Relaxed structures from a DFT study of CH3NH adsorbed on Al/Ni-terminated NiAl(110)

They can include metastable forms and reference structures, such as a clean host or a free molecule. Learned potentials proposed many of the starting structures, and made any amorphous part.

A slab (Al32CH4NNi32), relaxed in rev-vdW-DF2 with the first 32 atoms held:
70
Lattice="9.9787 0 0 -3.3262 9.408 0 0 0 22.5" pbc="T T F"
Ni 0 0 6
Al 2.495 0 6
Ni 4.989 0 6
Al 7.484 0 6
Al -0.832 2.352 6
Ni 1.663 2.352 6
Al 4.158 2.352 6
Ni 6.652 2.352 6
Ni -1.663 4.704 6
Al 0.832 4.704 6
Ni 3.326 4.704 6
Al 5.821 4.704 6
Al -2.495 7.056 6
Ni 0 7.056 6
Al 2.495 7.056 6
Ni 4.989 7.056 6
Al 0.832 1.176 8.037
Ni 3.326 1.176 8.037
Al 5.821 1.176 8.037
Ni 8.316 1.176 8.037
Ni 0 3.528 8.037
Al 2.495 3.528 8.037
Ni 4.989 3.528 8.037
Al 7.484 3.528 8.037
Al -0.832 5.88 8.037
Ni 1.663 5.88 8.037
Al 4.158 5.88 8.037
Ni 6.653 5.88 8.037
Ni -1.663 8.232 8.037
Al 0.832 8.232 8.037
Ni 3.326 8.232 8.037
Al 5.821 8.232 8.037
Al 2.492 0.02 10.048
Ni 4.982 0.009 10.025
Ni 9.972 0 10.013
Ni 3.322 4.707 10.027
Ni 4.996 7.047 10.031
Al -2.487 7.066 10.037
Ni 0.019 7.084 10.003
Al 2.499 7.056 10.047
Al 4.137 9.377 10.009
Al -0.833 2.369 10.102
Ni 1.638 2.379 10.069
Al 4.151 2.355 10.051
Ni 6.671 2.351 10.078
Al 0.817 4.705 10.09
Al 5.809 4.696 10.053
Ni 8.289 4.686 10.083
Ni 8.26 1.026 11.9
Ni 6.663 5.89 11.942
Ni 3.324 1.19 11.983
Ni 4.964 3.52 11.983
Ni 1.69 5.93 11.981
Ni 3.324 8.218 11.977
Ni -1.651 8.254 11.968
Al 0.831 1.147 12.119
Ni 0.034 3.52 12.115
Al -0.805 5.95 12.055
Al 5.806 1.166 12.166
Al 2.495 3.551 12.168
Al 4.171 5.877 12.17
Al 5.837 8.204 12.168
Al 0.837 8.253 12.168
Al 7.418 3.548 12.273
N 8.705 3.408 13.698
H 8.771 2.445 14.045
H -1.357 5.356 14.542
C -1.151 4.319 14.853
H -0.138 4.287 15.283
H 8.093 4.061 15.634

A slab (Al32CH4NNi32), relaxed in rev-vdW-DF2 with the first 32 atoms held:
70
Lattice="9.9787 0 0 -3.3262 9.408 0 0 0 22.5" pbc="T T F"
Ni 0 0 6
Al 2.495 0 6
Ni 4.989 0 6
Al 7.484 0 6
Al -0.832 2.352 6
Ni 1.663 2.352 6
Al 4.158 2.352 6
Ni 6.652 2.352 6
Ni -1.663 4.704 6
Al 0.832 4.704 6
Ni 3.326 4.704 6
Al 5.821 4.704 6
Al -2.495 7.056 6
Ni 0 7.056 6
Al 2.495 7.056 6
Ni 4.989 7.056 6
Al 0.832 1.176 8.037
Ni 3.326 1.176 8.037
Al 5.821 1.176 8.037
Ni 8.316 1.176 8.037
Ni 0 3.528 8.037
Al 2.495 3.528 8.037
Ni 4.989 3.528 8.037
Al 7.484 3.528 8.037
Al -0.832 5.88 8.037
Ni 1.663 5.88 8.037
Al 4.158 5.88 8.037
Ni 6.653 5.88 8.037
Ni -1.663 8.232 8.037
Al 0.832 8.232 8.037
Ni 3.326 8.232 8.037
Al 5.821 8.232 8.037
Al 2.498 0.003 10.036
Ni 4.99 0 10.017
Al 7.484 0.001 10.039
Ni 1.652 2.337 10.049
Al -0.832 2.352 10.039
Ni 6.619 2.375 10.007
Ni -1.663 4.703 10.017
Ni 3.326 4.704 10.041
Ni 0.032 7.034 10.006
Ni 5 7.072 10.049
Al 7.483 7.052 10.036
Al 4.144 2.354 10.058
Al 0.837 4.692 10.059
Al 5.814 4.717 10.058
Al 2.508 7.055 10.059
Ni -3.325 9.407 10.135
Ni 8.209 1.251 11.894
Ni -1.559 8.159 11.88
Ni 3.295 1.159 11.975
Ni -0.012 3.495 11.976
Ni 4.969 3.543 11.979
Ni 1.682 5.867 11.979
Ni 6.658 5.916 11.975
Ni 3.354 8.254 11.976
Al 5.779 1.186 12.147
Al 7.46 3.564 12.147
Al 2.479 3.509 12.174
Al -0.812 5.851 12.151
Al 4.17 5.902 12.174
Al 0.866 8.223 12.151
Al 0.791 1.132 12.337
Al 5.849 8.285 12.338
N -3.278 9.374 13.817
H -2.505 8.828 14.225
H 8.393 1.123 14.51
C 9.222 0.536 14.931
H -0.145 1.203 15.559
H 5.47 9.146 15.559

A slab (Al32CH4NNi32), relaxed in rev-vdW-DF2 with the first 32 atoms held:
70
Lattice="9.9787 0 0 -3.3262 9.408 0 0 0 22.5" pbc="T T F"
Ni 0 0 6
Al 2.495 0 6
Ni 4.989 0 6
Al 7.484 0 6
Al -0.832 2.352 6
Ni 1.663 2.352 6
Al 4.158 2.352 6
Ni 6.652 2.352 6
Ni -1.663 4.704 6
Al 0.832 4.704 6
Ni 3.326 4.704 6
Al 5.821 4.704 6
Al -2.495 7.056 6
Ni 0 7.056 6
Al 2.495 7.056 6
Ni 4.989 7.056 6
Al 0.832 1.176 8.037
Ni 3.326 1.176 8.037
Al 5.821 1.176 8.037
Ni 8.316 1.176 8.037
Ni 0 3.528 8.037
Al 2.495 3.528 8.037
Ni 4.989 3.528 8.037
Al 7.484 3.528 8.037
Al -0.832 5.88 8.037
Ni 1.663 5.88 8.037
Al 4.158 5.88 8.037
Ni 6.653 5.88 8.037
Ni -1.663 8.232 8.037
Al 0.832 8.232 8.037
Ni 3.326 8.232 8.037
Al 5.821 8.232 8.037
Al 7.489 0.01 10.036
Al -0.811 2.356 10.048
Ni 6.675 2.384 10
Ni -1.652 4.702 10.024
Al 0.837 4.696 10.049
Ni 3.331 4.699 10.028
Al 5.82 4.71 10.046
Al 7.463 7.03 10.015
Ni 4.977 7.059 10.028
Ni -3.324 9.4 10.018
Al 2.509 0.002 10.101
Ni 1.702 2.335 10.069
Al 4.164 2.336 10.092
Al 2.49 7.042 10.058
Ni -0.009 7.069 10.072
Ni 1.649 9.373 10.09
Ni -1.782 8.138 11.913
Ni 3.327 8.253 11.944
Al 5.888 1.234 12.039
Ni 8.336 1.196 11.969
Ni 0.013 3.532 11.984
Ni 5.028 3.575 11.98
Ni 1.657 5.846 11.984
Ni 6.638 5.878 11.977
Al 0.807 1.171 12.114
Ni 3.304 1.187 12.123
Al 2.517 3.531 12.167
Al 7.503 3.544 12.169
Al -0.84 5.862 12.167
Al 4.145 5.894 12.168
Al 5.78 8.235 12.16
Al 0.849 8.166 12.27
N 0.464 9.378 13.717
H 4.646 0.306 14.174
H -1.419 8.647 14.348
C -0.533 9.137 14.782
H 2.469 0.672 15.248
H -0.12 8.474 15.561
